Relaxed crystal structures

Sc3Ni3Si (Cmcm), relaxed in r2SCAN:
{"group": "Cmcm", "cell": {"a": 3.804, "b": 9.113, "c": 12.73}, "sites": [["Si", "4a", 0, 0, 0], ["Sc", "4c", 0, -0.001, 0.25], ["Sc", "8f", 0, 0.2834, 0.1049], ["Ni", "4c", 0, 0.7051, 0.25], ["Ni", "8f", 0, 0.5744, 0.0862]]}

YMg5Pd (Cmcm), relaxed in r2SCAN:
{"group": "Cmcm", "cell": {"a": 4.492, "b": 10.052, "c": 13.684}, "sites": [["Mg", "4a", 0, 0, 0], ["Y", "4c", 0, 0.1142, 0.25], ["Pd", "4c", 0, 0.8284, 0.25], ["Mg", "8f", 0, 0.4068, 0.14], ["Mg", "8f", 0, 0.7064, 0.0747]]}

CaMg5Pd (Cmcm), relaxed in r2SCAN:
{"group": "Cmcm", "cell": {"a": 4.373, "b": 10.361, "c": 14.045}, "sites": [["Mg", "4a", 0, 0, 0], ["Ca", "4c", 0, 0.1127, 0.25], ["Pd", "4c", 0, 0.8265, 0.25], ["Mg", "8f", 0, 0.401, 0.1413], ["Mg", "8f", 0, 0.7068, 0.0748]]}

SrMg5Pd (Cmcm), relaxed in r2SCAN:
{"group": "Cmcm", "cell": {"a": 4.427, "b": 10.698, "c": 14.173}, "sites": [["Mg", "4a", 0, 0, 0], ["Sr", "4c", 0, 0.1125, 0.25], ["Pd", "4c", 0, 0.8291, 0.25], ["Mg", "8f", 0, 0.3992, 0.1393], ["Mg", "8f", 0, 0.7114, 0.0725]]}

LiCaMg4Pd (Cmcm), relaxed in PBEsol:
{"group": "Cmcm", "cell": {"a": 4.276, "b": 10.304, "c": 13.991}, "sites": [["Li", "4a", 0, 0, 0], ["Ca", "4c", 0, 0.1162, 0.25], ["Pd", "4c", 0, 0.8279, 0.25], ["Mg", "8f", 0, 0.4046, 0.139], ["Mg", "8f", 0, 0.7067, 0.0742]]}

CaMg4PdAl (Cmcm), relaxed in r2SCAN:
{"group": "Cmcm", "cell": {"a": 4.504, "b": 10.203, "c": 13.083}, "sites": [["Al", "4a", 0, 0, 0], ["Ca", "4c", 0, 0.1282, 0.25], ["Pd", "4c", 0, 0.8446, 0.25], ["Mg", "8f", 0, 0.4202, 0.1336], ["Mg", "8f", 0, 0.7168, 0.0726]]}

CaMg5Au (Cmcm), relaxed in r2SCAN:
{"group": "Cmcm", "cell": {"a": 4.368, "b": 10.492, "c": 14.227}, "sites": [["Mg", "4a", 0, 0, 0], ["Ca", "4c", 0, 0.1092, 0.25], ["Au", "4c", 0, 0.8185, 0.25], ["Mg", "8f", 0, 0.3998, 0.1397], ["Mg", "8f", 0, 0.7031, 0.0726]]}

YMg5Rh (Cmcm), relaxed in PBEsol:
{"group": "Cmcm", "cell": {"a": 4.25, "b": 9.955, "c": 14.159}, "sites": [["Mg", "4a", 0, 0, 0], ["Y", "4c", 0, 0.1123, 0.25], ["Rh", "4c", 0, 0.8164, 0.25], ["Mg", "8f", 0, 0.3997, 0.1435], ["Mg", "8f", 0, 0.7029, 0.0761]]}

CaMg4PdCd (Cmcm), relaxed in r2SCAN:
{"group": "Cmcm", "cell": {"a": 4.34, "b": 10.232, "c": 13.983}, "sites": [["Cd", "4a", 0, 0, 0], ["Ca", "4c", 0, 0.1121, 0.25], ["Pd", "4c", 0, 0.8212, 0.25], ["Mg", "8f", 0, 0.4036, 0.1396], ["Mg", "8f", 0, 0.7059, 0.0737]]}

YbMg5Pd (Cmcm), relaxed in PBEsol:
{"group": "Cmcm", "cell": {"a": 4.315, "b": 10.127, "c": 14.066}, "sites": [["Mg", "4a", 0, 0, 0], ["Yb", "4c", 0, 0.1086, 0.25], ["Pd", "4c", 0, 0.8191, 0.25], ["Mg", "8f", 0, 0.3997, 0.1422], ["Mg", "8f", 0, 0.702, 0.0755]]}

YbMg5Pd (Cmcm), relaxed in r2SCAN:
{"group": "Cmcm", "cell": {"a": 4.332, "b": 10.198, "c": 14.11}, "sites": [["Mg", "4a", 0, 0, 0], ["Yb", "4c", 0, 0.1095, 0.25], ["Pd", "4c", 0, 0.8207, 0.25], ["Mg", "8f", 0, 0.4005, 0.1417], ["Mg", "8f", 0, 0.7035, 0.0749]]}

Ca3MgAg3 (Cmcm), relaxed in PBEsol:
{"group": "Cmcm", "cell": {"a": 4.402, "b": 10.982, "c": 14.666}, "sites": [["Mg", "4a", 0, 0, 0], ["Ca", "4c", 0, 0.0178, 0.25], ["Ca", "8f", 0, 0.2968, 0.1057], ["Ag", "4c", 0, 0.7286, 0.25], ["Ag", "8f", 0, 0.5857, 0.0931]]}

Ca3MgPd3 (Cmcm), relaxed in PBEsol:
{"group": "Cmcm", "cell": {"a": 4.263, "b": 10.539, "c": 13.94}, "sites": [["Mg", "4a", 0, 0, 0], ["Ca", "4c", 0, 0.0153, 0.25], ["Ca", "8f", 0, 0.294, 0.1072], ["Pd", "4c", 0, 0.7236, 0.25], ["Pd", "8f", 0, 0.5833, 0.0889]]}

Ca3Pd3Al (Cmcm), relaxed in r2SCAN:
{"group": "Cmcm", "cell": {"a": 4.134, "b": 10.82, "c": 13.976}, "sites": [["Al", "4a", 0, 0, 0], ["Ca", "4c", 0, 0.0099, 0.25], ["Ca", "8f", 0, 0.2884, 0.1059], ["Pd", "4c", 0, 0.7141, 0.25], ["Pd", "8f", 0, 0.5734, 0.0853]]}

Ca3MgPd2Ag (Cmcm), relaxed in r2SCAN:
{"group": "Cmcm", "cell": {"a": 4.348, "b": 10.815, "c": 14.269}, "sites": [["Mg", "4a", 0, 0, 0], ["Ca", "4c", 0, 0.0152, 0.25], ["Ca", "8f", 0, 0.2944, 0.1011], ["Ag", "4c", 0, 0.7211, 0.25], ["Pd", "8f", 0, 0.5805, 0.0885]]}
